Relaxed crystal structures

Hf3Zn3O (Fd-3m), relaxed in r2SCAN:
{"group": "Fd-3m", "origin": 2, "cell": {"a": 11.955}, "sites": [["Hf", "48f", 0.4385, 0.125, 0.125], ["Zn", "16c", 0, 0, 0], ["Zn", "32e", 0.2076, 0.2076, 0.2076], ["O", "16d", 0.5, 0.5, 0.5]]}

Zr3Zn3O (Fd-3m), relaxed in PBEsol:
{"group": "Fd-3m", "origin": 2, "cell": {"a": 11.982}, "sites": [["Zr", "48f", 0.4382, 0.125, 0.125], ["Zn", "16c", 0, 0, 0], ["Zn", "32e", 0.2062, 0.2062, 0.2062], ["O", "16d", 0.5, 0.5, 0.5]]}

Ti3Cd3O (Fd-3m), relaxed in r2SCAN:
{"group": "Fd-3m", "origin": 2, "cell": {"a": 12.191}, "sites": [["Ti", "48f", 0.4547, 0.125, 0.125], ["Cd", "16c", 0, 0, 0], ["Cd", "32e", 0.2144, 0.2144, 0.2144], ["O", "16d", 0.5, 0.5, 0.5]]}

Zr3Cd3O (Fd-3m), relaxed in r2SCAN:
{"group": "Fd-3m", "origin": 2, "cell": {"a": 12.728}, "sites": [["Zr", "48f", 0.4468, 0.125, 0.125], ["Cd", "16c", 0, 0, 0], ["Cd", "32e", 0.2111, 0.2111, 0.2111], ["O", "16d", 0.5, 0.5, 0.5]]}

Ti3Zn3O (Fd-3m), relaxed in PBEsol:
{"group": "Fd-3m", "origin": 2, "cell": {"a": 11.324}, "sites": [["Ti", "48f", 0.4446, 0.125, 0.125], ["Zn", "16c", 0, 0, 0], ["Zn", "32e", 0.2095, 0.2095, 0.2095], ["O", "16d", 0.5, 0.5, 0.5]]}
